Relaxed structures from a DFT study of a free-standing (001) film of 6 cation layers cut from antipolar orthorhombic (Pbca) HfO2; indexed on a 10.0 × 5.2 × 5.0 Å cell, with 2 × (O replaced by NH) on each face per 52 Å² cell

They can include metastable forms, forms that only their symmetry keeps from distorting, and reference structures, such as a clean host or a free molecule. Many lattices were held, and may come from another functional. Learned potentials proposed many of the starting structures, and made any amorphous part.

A film (4 H, 24 Hf, 4 N and 44 O atoms), relaxed in r2SCAN+rVV10:
76
Lattice="5.2154 0 0 0 9.9764 0 0 0 32.5" pbc="T T F"
H 0.485 2.782 6.992
H 1.891 1.933 7.102
N 1.143 2.359 7.638
O 3.763 2.578 8.049
Hf 4.974 1.454 9.155
Hf 2.399 3.499 9.175
O 1.128 5.065 9.869
O 1.022 9.815 9.922
O 3.715 9.948 9.894
O 3.641 5.032 9.956
N 1.068 2.447 10.416
O 3.663 2.512 10.591
Hf 2.35 0.912 11.142
Hf 5.05 4.036 11.138
Hf 2.385 6.074 11.23
Hf 4.978 8.868 11.231
O 3.183 7.878 11.75
O 0.58 7.07 11.77
O 3.971 0.223 12.475
O 1.371 4.746 12.466
O 3.834 5.233 12.496
O 1.216 9.709 12.491
O 1.976 2.036 13.14
O 4.596 2.935 13.146
Hf 0.169 6.136 13.709
Hf 2.781 8.813 13.712
Hf 0.181 1.199 13.77
Hf 2.802 3.768 13.765
O 1.951 7.063 14.317
O 4.556 7.882 14.32
O 3.848 0.22 14.984
O 1.243 4.745 14.977
O 3.971 5.214 15.004
O 1.363 9.73 15.003
O 0.642 2.075 15.669
O 3.252 2.889 15.663
Hf 2.424 6.112 16.216
Hf 5.034 8.832 16.221
Hf 2.424 1.124 16.284
Hf 5.034 3.844 16.279
O 0.642 7.063 16.831
O 3.252 7.877 16.837
O 3.971 0.226 17.496
O 1.363 4.741 17.498
O 3.848 5.208 17.517
O 1.243 9.733 17.524
O 1.951 2.075 18.183
O 4.556 2.894 18.18
Hf 0.181 6.187 18.731
Hf 2.802 8.756 18.735
Hf 0.169 1.148 18.791
Hf 2.782 3.825 18.789
O 1.976 7.024 19.361
O 4.596 7.923 19.355
O 3.835 0.244 20.005
O 1.216 4.721 20.009
O 3.971 5.211 20.025
O 1.371 9.734 20.035
O 0.581 2.081 20.731
O 3.183 2.889 20.751
Hf 2.385 1.085 21.271
Hf 4.979 3.879 21.269
Hf 2.351 5.9 21.359
Hf 5.05 9.024 21.362
O 3.663 7.5 21.909
N 1.068 7.435 22.085
O 3.641 0.043 22.544
O 1.128 0.076 22.631
O 1.022 4.827 22.578
O 3.715 4.96 22.606
Hf 4.975 6.442 23.345
Hf 2.399 8.487 23.325
O 3.764 7.566 24.451
N 1.143 7.346 24.863
H 1.891 6.92 25.399
H 0.485 7.769 25.508

A film (4 H, 24 Hf, 4 N and 44 O atoms), relaxed in r2SCAN+rVV10:
76
Lattice="5.2154 0 0 0 9.9764 0 0 0 32.4" pbc="T T F"
H 3.09 2.2 6.98
H 4.497 3.048 7.084
N 3.751 2.622 7.623
O 1.155 2.41 8.035
Hf 2.369 3.53 9.141
Hf 5.009 1.485 9.16
O 1.11 5.012 9.882
O 3.631 5.145 9.908
O 1.035 9.928 9.94
O 3.738 9.895 9.854
N 3.678 2.536 10.401
O 1.058 2.471 10.576
Hf 2.445 0.947 11.123
Hf 4.96 4.071 11.128
Hf 2.372 6.092 11.218
Hf 4.995 8.886 11.214
O 0.577 7.082 11.737
O 3.189 7.891 11.754
O 3.981 0.237 12.449
O 1.364 4.761 12.464
O 3.825 5.251 12.479
O 1.229 9.728 12.48
O 1.99 2.05 13.13
O 4.584 2.948 13.123
Hf 0.196 1.216 13.749
Hf 0.175 6.145 13.7
Hf 2.779 8.822 13.694
Hf 2.791 3.785 13.757
O 1.948 7.078 14.312
O 4.561 7.897 14.299
O 3.851 0.238 14.958
O 1.243 4.763 14.976
O 3.971 5.23 14.992
O 1.365 9.747 14.99
O 0.647 2.095 15.647
O 3.252 2.906 15.655
Hf 2.423 6.125 16.217
Hf 5.036 8.845 16.195
Hf 2.428 1.138 16.266
Hf 5.032 3.859 16.271
O 0.64 7.08 16.83
O 3.255 7.894 16.814
O 3.975 0.234 17.476
O 1.361 4.75 17.494
O 3.851 5.221 17.512
O 1.242 9.747 17.505
O 1.951 2.085 18.168
O 4.557 2.902 18.168
Hf 0.194 6.197 18.735
Hf 2.792 8.768 18.707
Hf 0.171 1.157 18.778
Hf 2.783 3.83 18.778
O 1.999 7.02 19.305
O 4.571 7.918 19.383
O 3.826 0.255 19.979
O 1.228 4.725 20.012
O 3.982 5.209 20.021
O 1.363 9.737 20.015
O 0.58 2.08 20.731
O 3.188 2.886 20.735
Hf 2.384 1.08 21.258
Hf 4.98 3.878 21.269
Hf 5.013 9.014 21.33
Hf 2.393 5.885 21.357
N 1.063 7.418 21.93
O 3.683 7.478 22.064
O 3.618 0.035 22.522
O 1.1 0.045 22.614
O 1.05 4.832 22.584
O 3.742 4.933 22.609
Hf 5.096 6.432 23.328
Hf 2.286 8.469 23.314
O 1.154 7.374 24.534
N 3.751 7.588 24.765
H 4.473 8.055 25.302
H 3.114 7.148 25.42

A film (4 H, 24 Hf, 4 N and 44 O atoms), relaxed in r2SCAN+rVV10:
76
Lattice="5.2154 0 0 0 9.9764 0 0 0 32.4" pbc="T T F"
H 3.112 2.168 7.018
H 4.471 3.075 7.136
N 3.75 2.608 7.673
O 1.152 2.395 7.904
Hf 5.094 1.452 9.11
Hf 2.284 3.49 9.124
O 1.098 5.042 9.824
O 3.74 9.93 9.828
O 3.616 5.033 9.916
O 1.048 9.829 9.854
O 3.681 2.498 10.374
N 1.061 2.438 10.508
Hf 2.391 0.905 11.08
Hf 5.01 4.034 11.108
Hf 2.381 6.076 11.18
Hf 4.979 8.874 11.168
O 0.578 7.076 11.708
O 3.185 7.882 11.701
O 3.981 0.229 12.415
O 1.36 4.757 12.424
O 1.226 9.721 12.425
O 3.823 5.251 12.459
O 1.997 2.04 13.131
O 4.568 2.938 13.055
Hf 0.191 1.217 13.701
Hf 2.79 3.788 13.731
Hf 0.169 6.151 13.661
Hf 2.78 8.824 13.657
O 1.948 7.08 14.274
O 4.556 7.899 14.263
O 3.848 0.239 14.922
O 1.24 4.765 14.937
O 1.359 9.745 14.942
O 3.971 5.23 14.963
O 0.637 2.097 15.607
O 3.253 2.911 15.623
Hf 2.421 1.143 16.22
Hf 5.033 3.863 16.241
Hf 2.421 6.131 16.18
Hf 5.033 8.851 16.159
O 0.637 7.085 16.792
O 3.253 7.899 16.776
O 3.971 0.242 17.437
O 1.359 4.757 17.457
O 3.848 5.227 17.478
O 1.24 9.753 17.463
O 1.948 2.092 18.125
O 4.556 2.91 18.136
Hf 0.169 1.163 18.738
Hf 2.78 3.836 18.742
Hf 0.191 6.205 18.699
Hf 2.79 8.777 18.669
O 1.997 7.028 19.268
O 4.568 7.926 19.344
O 3.823 0.263 19.941
O 1.226 4.733 19.975
O 3.981 5.217 19.985
O 1.361 9.745 19.975
O 0.578 2.087 20.692
O 3.185 2.894 20.698
Hf 2.382 1.088 21.219
Hf 4.979 3.886 21.232
Hf 2.391 5.892 21.319
Hf 5.011 9.021 21.292
N 1.061 7.426 21.891
O 3.681 7.486 22.025
O 3.616 0.043 22.483
O 1.049 4.84 22.546
O 1.098 0.053 22.575
O 3.74 4.941 22.572
Hf 5.094 6.44 23.29
Hf 2.284 8.477 23.276
O 1.153 7.381 24.496
N 3.75 7.597 24.727
H 4.472 8.064 25.264
H 3.112 7.157 25.382
